Relaxed structures: amorphous In38Sn24Al21Ga17 oxide

A learned potential made each cell by melting and quenching, and DFT then relaxed it at 0 K.

A cell of the glass, with its volume free (Al8Ga6In14O60Sn9), relaxed in r2SCAN+rVV10:
97
Lattice="10.6025 0 0 0 10.6025 0 0 0 10.6025" pbc="T T T"
O 6.581 4.52 0.096
O 7.86 2.007 0.278
In 6.307 9.24 0.368
Ga 7.445 6.072 0.485
Ga 2.915 2.424 0.742
O 1.202 3.276 0.705
O 10.202 1.058 0.773
In 9.288 8.63 0.765
Sn 1.364 10.571 0.831
O 4.729 8.347 1.358
O 4.582 2.645 1.632
O 4.045 5.523 1.609
Sn 5.703 4.367 1.838
O 2.269 9.117 1.874
O 7.587 9.192 1.945
O 2.416 1.133 2.085
In 8.599 1.645 2.227
Ga 0.584 4.006 2.253
O 7.105 5.884 2.325
O 1.221 5.729 2.409
O 10.192 8.832 2.607
O 9.442 3.568 2.736
O 5.597 0.049 2.803
Al 5.252 1.727 2.934
In 1.202 7.655 2.956
Sn 4.021 9.185 2.998
O 6.721 2.78 3.091
In 3.034 5.144 3.441
O 1.83 3.382 3.496
Al 7.015 9.632 3.636
O 8.465 0.258 3.83
O 5.141 4.873 3.879
O 2.998 7.777 4.068
In 1.919 1.43 4.153
In 6.626 6.544 4.238
O 5.608 8.468 4.156
Al 9.085 3.987 4.427
O 4.549 2.317 4.454
O 7.986 8.227 4.533
O 3.424 10.505 4.529
Sn 9.731 9.232 4.609
O 0.837 10.28 4.654
Al 5.887 3.536 4.849
O 7.522 4.626 5.101
O 0.38 7.661 5.078
O 9.534 2.475 5.25
O 10.391 4.92 5.176
O 2.394 5.53 5.359
O 6.591 10.315 5.515
In 2.297 9.056 5.753
In 4.851 0.826 5.886
O 6.674 2.338 6.011
Al 0.81 6.217 6.033
Al 5.893 8.709 6.08
In 8.298 1.026 6.156
O 1.534 2.068 6.153
O 5.484 6.898 6.202
O 5.224 4.279 6.545
O 9.345 9.875 6.552
Sn 0.173 3.466 6.659
Sn 3.738 5.864 6.804
O 4.402 9.443 6.805
O 2.107 7.296 7.079
Sn 7.198 3.964 7.261
O 6.977 8.461 7.532
O 3.756 1.42 7.625
O 0.199 5.37 7.593
O 9 3.305 7.653
O 2.623 4.342 7.671
O 1.73 9.939 7.686
Ga 1.828 1.183 7.794
O 7.766 5.71 8.141
Ga 8.686 9.059 8.116
Ga 6.302 6.905 8.308
O 10.004 7.653 8.287
In 4.323 3.341 8.392
O 8.39 1.021 8.459
O 0.656 2.403 8.548
O 6.287 2.782 8.646
O 4.639 6.062 8.604
In 3.978 10.234 8.791
Al 9.489 5.911 8.878
Sn 1.382 8.11 8.863
Al 6.963 1.378 9.476
O 3.263 8.534 9.545
In 1.506 4.491 9.552
Sn 9.564 2.365 9.705
O 5.669 0.256 9.813
O 8.157 9.43 9.845
O 9.892 4.369 9.863
O 2.545 0.883 10.025
O 1.799 6.482 10.008
O 3.432 3.718 10.137
O 6.255 7.265 10.172
O 0.455 9.203 10.303
O 9.063 6.68 10.548
In 3.927 6.832 10.599

A cell of the glass, with its volume free (Al8Ga7In15O63Sn9), relaxed in r2SCAN+rVV10:
102
Lattice="10.937 0 0 0 10.937 0 0 0 10.937" pbc="T T T"
Sn 9.752 10.617 0.113
O 8.302 5.582 0.247
O 3.038 1.323 0.541
Ga 1.313 2.169 0.625
O 9.395 8.711 0.623
In 9.225 3.796 0.858
O 5.441 4.977 0.862
Al 2.618 8.598 0.878
O 7.328 3.031 1.006
O 8.249 0.559 1.076
O 2.805 6.815 1.2
O 4.255 9.002 1.257
O 5.733 0.778 1.391
O 0.396 3.83 1.356
In 4.853 6.907 1.441
Sn 1.261 5.649 1.456
In 6.277 9.692 1.529
O 10.448 6.454 1.778
Al 6.204 3.892 2.006
O 1.376 8.952 2.045
Sn 4.064 1.351 2.214
O 10.301 10.63 2.237
O 6.531 7.731 2.291
O 1.578 1.902 2.541
In 10.283 8.402 2.503
O 9.669 2.511 2.58
O 4.816 3.082 2.748
In 1.36 10.788 2.953
Sn 8.666 0.826 3.121
O 1.863 4.823 3.248
O 7.045 4.671 3.346
O 7.27 10.263 3.425
O 3.479 0.006 3.484
Sn 0.343 3.357 3.483
O 4.471 5.903 3.725
In 6.593 6.651 4.011
O 8.893 7.844 3.978
O 7.715 2 4.436
O 9.9 4.633 4.448
Ga 2.603 6.21 4.415
O 0.735 6.975 4.46
In 4.512 3.921 4.644
O 9.534 10.682 4.689
Sn 8.007 3.84 5.047
Ga 9.853 6.474 5.005
O 1.467 10.289 4.962
O 3.111 7.865 5.129
Sn 8.012 9.363 5.093
O 3.491 2.185 5.199
O 0.536 2.364 5.165
Ga 3.111 0.367 5.381
O 7.964 5.904 5.548
O 6.352 8.13 5.548
O 6.099 3.889 5.936
O 2.9 4.922 5.851
In 1.129 8.39 5.991
In 0.004 0.479 6.068
O 4.342 10.289 6.299
O 9.996 7.664 6.428
In 2.062 2.95 6.56
Sn 4.438 8.262 6.563
O 1.954 0.888 7.047
O 8.322 9.752 7.013
O 8.357 3.73 7.118
O 4.899 6.394 7.192
O 9.568 1.265 7.325
In 7.086 6.287 7.369
O 0.224 9.755 7.424
Al 3.605 5.238 7.5
O 6.635 0.868 7.6
O 2.506 8.299 7.695
O 0.574 3.672 7.83
In 6.313 2.996 7.86
O 3.902 3.526 7.906
Al 9.626 8.704 7.937
Ga 5.174 10.784 7.954
Al 8.299 0.304 8.148
O 5.509 8.964 8.176
Sn 9.662 2.919 8.36
O 2.251 5.744 8.502
In 1.944 10.275 8.607
O 8.029 7.655 8.709
O 6.608 4.87 8.786
O 10.755 7.645 8.906
O 3.751 0.312 8.99
Al 1.583 7.336 9.114
O 9.252 10.096 9.194
Al 1.043 4.544 9.349
O 8.342 1.696 9.487
Al 6.613 8.533 9.506
In 3.7 2.292 9.684
O 5.715 2.329 9.794
O 10.201 4.009 9.907
O 2.007 8.744 10.179
O 2.028 3.389 10.269
O 0.867 6.013 10.431
O 5.887 7.232 10.428
O 6.727 10.024 10.402
Ga 6.607 5.531 10.465
In 9.7 6.921 10.536
O 0.361 0.877 10.592
Ga 6.93 1.442 10.912

A cell of the glass, with its volume free (Al8Ga6In14O60Sn9), relaxed in r2SCAN+rVV10:
97
Lattice="10.5642 0 0 0 10.5642 0 0 0 10.5642" pbc="T T T"
O 2.458 3.723 0.004
In 8.317 6.481 0.019
In 7.433 10.079 0.012
O 10.401 1.887 0.137
O 7.463 1.532 0.333
O 2.378 0.674 0.735
O 4.623 2.604 0.754
In 3.475 7.044 0.801
In 0.445 9.01 0.831
O 9.485 4.701 0.855
O 6.884 3.764 1.396
O 4.698 5.366 1.378
Sn 3.62 9.915 1.515
O 5.501 0.037 1.642
Ga 6.186 1.898 1.607
O 2.231 8.5 1.712
Al 0.161 1.648 1.833
O 1.919 5.697 1.81
O 7.764 6.444 2.027
In 3.043 3.869 2.084
O 4.856 8.122 2.129
O 7.725 9.547 2.227
O 10.248 7.624 2.254
O 0.232 10.504 2.346
O 1.357 2.679 2.57
Sn 8.537 4.228 2.557
O 9.169 2.209 2.669
Al 6.024 9.226 2.854
In 5.932 6.041 3.058
Sn 8.632 7.963 3.308
O 3.109 0.098 3.422
O 6.375 1.734 3.457
In 0.813 6.326 3.533
In 8.214 0.721 3.733
O 3.832 3.031 3.838
O 10.118 4.5 3.779
Ga 1.339 10.045 3.799
O 6.738 7.875 4.006
O 7.309 4.677 4.063
Sn 4.575 1.252 4.417
O 5.443 9.943 4.427
O 4.483 6.509 4.472
O 1.536 8.257 4.458
O 9.165 9.544 4.512
In 1.366 2.964 4.605
O 2.098 5.014 4.648
O 9.429 6.8 4.74
O 0.671 0.756 4.988
Al 3.559 5.449 5.472
In 8.903 4.3 5.569
In 5.2 8.155 5.556
O 8.02 0.832 5.885
O 2.692 1.835 6.032
O 0.111 3.415 6.231
Ga 1.81 7.981 6.239
Al 9.022 10.017 6.202
O 5.281 1.508 6.326
Al 9.159 7.086 6.417
O 4.663 4.471 6.458
O 7.304 3.456 6.642
Al 1.313 0.665 6.651
O 3.048 6.659 6.776
O 2.315 9.695 6.833
O 6.209 6.995 7.032
O 0.264 7.323 6.998
O 8.47 5.676 7.103
O 8.388 8.565 7.061
Sn 3.993 2.697 7.332
O 10.337 10.323 7.318
Sn 7.027 1.62 7.47
Sn 6.472 5.066 7.538
O 4.839 9.057 7.453
Al 0.798 3.438 7.835
O 2.493 4.087 7.852
Ga 6.59 8.567 8.113
O 1.08 1.702 8.15
Al 3.205 5.689 8.312
O 8.783 1.918 8.446
O 6.871 10.435 8.505
O 5.652 3 8.617
In 10.358 8.528 8.592
Sn 3.338 9.721 8.641
O 3.648 1.189 8.758
O 10.419 4.274 9.002
O 4.846 5.476 8.975
Ga 10.229 0.876 9.111
O 1.483 9.424 9.425
O 7.323 4.881 9.521
O 2.397 6.482 9.626
O 7.176 8.085 9.828
O 9.528 9.9 10.037
In 8.787 3.194 10.077
O 10.221 7.152 10.148
Ga 3.004 2.015 10.309
O 4.167 8.968 10.271
Sn 5.549 4.216 10.426
In 0.864 5.264 10.524

A cell of the glass, with its volume free (Al8Ga7In15O63Sn9), relaxed in r2SCAN+rVV10:
102
Lattice="10.79 0 0 0 10.79 0 0 0 10.79" pbc="T T T"
O 10.538 6.943 0.065
In 5.076 10.167 0.092
O 2.235 3.129 0.183
In 7.963 8.203 0.241
In 0.325 0.01 0.282
O 10.472 4.349 0.273
O 7.732 2.673 0.441
O 4.787 1.546 0.589
In 1.795 7.245 0.782
O 7.056 10.588 0.794
O 3.656 6.337 0.86
O 8.194 6.156 1.062
In 9.597 2.803 1.433
Al 10.013 5.69 1.356
O 1.081 9.158 1.437
O 5.902 4.407 1.614
O 1.791 0.8 1.946
Ga 2.311 2.634 1.948
Ga 5.491 2.584 1.903
O 3.999 9.588 1.859
O 9.799 0.699 2
O 8.641 8.78 2.075
Ga 4.588 5.624 2.223
O 0.804 6.099 2.239
Al 2.361 9.987 2.628
O 9.253 4.577 2.706
In 7.775 10.743 2.697
O 0.67 2.829 2.85
O 5.715 6.994 2.806
O 3.837 3.063 2.861
O 6.833 1.855 2.963
In 10.323 8.792 3.155
Al 0.318 1.031 3.25
In 7.444 5.708 3.452
O 2.579 8.214 3.467
Sn 4.768 8.614 3.455
O 3.379 5.445 3.712
O 6.373 9.669 3.894
O 0.864 10.203 3.894
Sn 1.652 6.394 4.074
O 3.279 10.511 4.239
O 5.803 4.595 4.256
O 10.474 7.098 4.326
O 8.899 10.063 4.434
O 9.965 1.643 4.478
In 10.258 3.746 4.507
Al 4.14 4.023 4.543
In 6.826 2.822 4.801
O 7.658 7.055 4.99
Ga 7.609 8.887 5.107
O 4.719 2.453 5.214
O 8.386 4.164 5.226
O 1.115 4.788 5.214
Al 2.506 9.09 5.239
O 4.252 8.473 5.432
Ga 3.651 1.019 5.501
Al 9.167 0.598 5.606
O 1.705 7.556 5.802
O 7.514 1.121 5.921
O 2.032 1.86 5.998
Ga 10.655 7.342 6.214
O 3.48 4.478 6.452
O 9.282 8.586 6.499
O 4.843 0.164 6.687
O 10.533 3.024 6.721
O 6.806 8.957 6.788
Al 5.095 9.18 6.814
O 2.124 10.049 6.778
Sn 1.603 3.747 6.949
O 10.11 0.247 7.046
O 6.603 3.441 6.96
O 9.658 5.941 7.046
In 7.651 6.967 7.166
Ga 1.062 0.859 7.337
In 8.717 3.749 7.372
Sn 6.244 1.398 7.534
O 5.736 6.32 7.566
Sn 5.08 4.451 7.722
O 0.426 7.856 8.138
O 4.286 8.576 8.215
O 4.646 2.514 8.28
Sn 9.811 9.37 8.28
O 8.071 1.957 8.441
O 1.66 2.274 8.548
Sn 2.402 9.126 8.602
O 0.871 4.701 8.725
Sn 10.202 6.178 9.04
O 8.627 7.734 9.017
O 0.782 10.317 9.025
O 6.261 0.211 9.15
O 8.465 4.973 9.077
O 5.241 4.888 9.701
In 4.614 6.948 9.699
O 2.536 7.49 9.685
In 3.453 1.853 9.804
O 3.23 10.552 9.874
Al 0.739 3.315 9.976
O 9.158 10.152 10.043
Sn 7.872 0.967 10.147
O 10.487 1.89 10.432
O 5.938 8.229 10.614
In 7.139 4.67 10.689

A cell of the glass, with its volume free (Al8Ga6In14O60Sn9), relaxed in r2SCAN+rVV10:
97
Lattice="10.5588 0 0 0 10.5588 0 0 0 10.5588" pbc="T T T"
O 10.345 6.16 0.119
O 3.098 2.828 0.281
Al 2.555 9.193 0.302
O 6.557 3.596 0.505
In 9.797 10.119 0.481
O 9.001 1.631 0.737
In 4.112 1.186 0.781
Ga 10.134 3.068 0.82
O 2.164 5.091 0.792
O 2.397 7.478 0.859
Al 3.698 6.13 1.019
In 5.733 8.951 1.08
O 6.09 0.639 1.207
O 1.192 10.161 1.228
In 8.495 6.217 1.357
O 3.713 9.739 1.718
O 9.583 4.425 1.945
Sn 0.935 6.417 1.854
O 0.81 2.449 2.132
Sn 2.576 3.595 2.098
Al 6.012 4.099 2.122
O 4.335 4.68 2.137
O 4.611 7.256 2.096
O 7.163 8.023 2.241
O 8.654 10.15 2.233
O 9.844 7.517 2.298
O 7.008 5.423 2.657
O 3.42 1.885 2.856
In 1.628 0.556 3.128
In 7.314 1.001 3.052
Al 3.475 8.47 3.054
O 1.383 4.83 3.225
O 1.964 7.519 3.301
O 6.215 2.901 3.354
Ga 10.45 3.618 3.551
Sn 6.063 6.91 3.66
Sn 8.897 8.747 3.661
O 8.903 2.332 3.792
O 5.576 0.48 4.1
O 0.121 9.938 4.16
O 4.728 8.24 4.326
O 2.704 9.65 4.329
Sn 4.677 2.237 4.558
O 0.956 1.996 4.758
O 7.55 7.661 4.779
Ga 9.861 1.057 4.895
O 8.315 10.416 4.884
O 9.819 4.554 5.042
O 5.192 5.654 5.008
O 9.971 7.481 4.982
O 3.21 3.629 5.118
Sn 1.253 8.255 5.055
In 7.921 3.581 5.38
In 4.593 9.877 5.549
Al 3.487 5.33 5.556
O 1.957 6.272 5.683
O 3.559 1.195 5.919
O 5.982 2.821 6.046
Al 8.654 6.983 6.115
O 7.593 5.496 6.231
Al 2.228 2.43 6.332
Ga 0.485 5.253 6.282
O 8.964 1.934 6.42
Al 5.919 5.603 6.843
O 0.853 8.784 6.923
O 6.019 10.298 7.005
In 8.023 10.508 6.975
O 1.027 3.685 7.084
O 4.135 5.476 7.178
O 8.371 8.407 7.22
O 1.216 1.142 7.349
O 9.912 6.275 7.418
O 3.606 9.037 7.361
Ga 5.134 2.8 7.741
O 3.319 2.919 7.857
O 5.983 7.102 7.894
Sn 1.963 10.033 7.988
In 10.18 2.285 8.079
O 6.252 4.261 8.165
In 3.835 7.063 8.494
O 1.929 6.14 8.666
In 4.985 10.083 8.745
O 8.797 0.765 8.816
Sn 7.525 7.891 8.933
Sn 0.26 7.196 9.018
O 5.533 1.582 9.12
In 2.278 4.101 9.258
O 1.334 8.874 9.495
O 3.084 0.126 9.694
O 0.305 3.295 9.723
Ga 6.125 4.937 9.842
O 9.305 8.442 9.791
O 6.767 9.496 9.827
O 4.276 8.484 10.029
O 4.449 5.644 10.06
In 7.275 1.558 10.2
O 7.353 6.307 10.174

A cell of the glass, with its volume free (Al8Ga6In14O60Sn9), relaxed in r2SCAN+rVV10:
97
Lattice="10.6093 0 0 0 10.6093 0 0 0 10.6093" pbc="T T T"
O 8.961 7.933 0.052
O 10.336 2.44 0.209
O 3.845 9.159 0.21
O 6.593 9.099 0.268
Ga 0.528 4.087 0.421
Al 7.363 7.473 0.653
O 1.436 8.616 0.737
O 9.269 0.134 0.825
O 7.486 5.652 1.012
O 2.282 1.036 1.14
O 7.85 2.868 1.148
Ga 3.607 4.929 1.142
O 5.034 0.739 1.295
Al 9.206 1.811 1.388
In 10.382 7.38 1.39
O 1.987 4.037 1.531
In 0.692 10.485 1.62
Ga 5.992 9.803 1.89
In 6.045 2.366 1.987
O 4.255 3.363 1.975
In 3.073 8.209 2.026
Al 2.666 2.492 2.113
O 10.239 4.19 2.141
O 3.796 6.249 2.422
O 7.444 8.269 2.467
In 8.233 4.518 2.586
O 10.237 9.094 2.756
O 9.92 1.324 2.941
O 6.833 0.535 3.007
O 4.731 8.999 2.979
O 1.14 6.965 3.241
O 9.225 6.282 3.255
In 8.605 10.205 3.402
O 2.147 9.61 3.459
O 1.869 1.918 3.563
O 6.875 3.42 3.651
Sn 0.619 5.043 3.664
Al 3.988 5.734 4.117
O 5.873 6.493 4.342
Sn 7.789 7.315 4.269
O 2.434 4.666 4.412
Sn 0.62 8.609 4.487
O 4.374 1.745 4.627
Ga 4.992 8.393 4.686
Sn 2.734 0.511 4.755
O 9.977 4.008 4.829
In 6.592 1.858 4.99
In 10.475 1.895 5.022
O 4.758 4.46 5.061
O 3.602 7.186 5.101
O 9.238 8.608 5.062
O 6.714 8.89 5.107
O 8.528 0.812 5.203
Ga 3.478 3.233 5.515
O 0.778 10.541 5.487
Al 6.166 5.181 5.823
O 7.826 5.893 5.767
O 3.929 9.744 5.808
O 2.017 2.117 6.088
O 1.354 8.142 6.27
O 7.002 3.577 6.495
In 7.939 9.86 6.543
O 6.237 0.723 6.711
Sn 8.957 4.502 6.692
Ga 2.88 7.219 6.793
O 9.761 2.681 6.946
O 10.202 5.955 7.152
O 4.141 3.01 7.339
O 5.472 5.918 7.306
O 2.517 5.577 7.543
In 0.679 9.693 7.638
Sn 4.812 10.073 7.585
O 6.437 8.873 7.841
O 9.274 9.45 8.024
In 2.167 2.284 8.19
In 6.324 2.316 8.24
O 4.036 7.983 8.202
Al 5.781 7.314 8.311
O 0.564 0.969 8.59
In 4.207 4.655 8.635
Sn 0.826 5.91 8.643
O 2.858 10.226 8.611
O 1.384 7.878 8.772
Sn 9.703 2.362 8.904
O 8.58 4.242 8.891
O 8.032 1.278 9.027
O 0.848 3.843 9.016
O 5.287 0.64 9.102
O 5.95 3.881 9.602
O 6.692 6.67 9.629
Al 2.797 8.543 9.559
In 8.288 9.835 9.831
O 3.32 2.535 9.871
Al 7.29 4.981 9.946
O 3.516 5.822 10.192
Sn 3.762 0.631 10.407
O 0.34 5.873 10.6
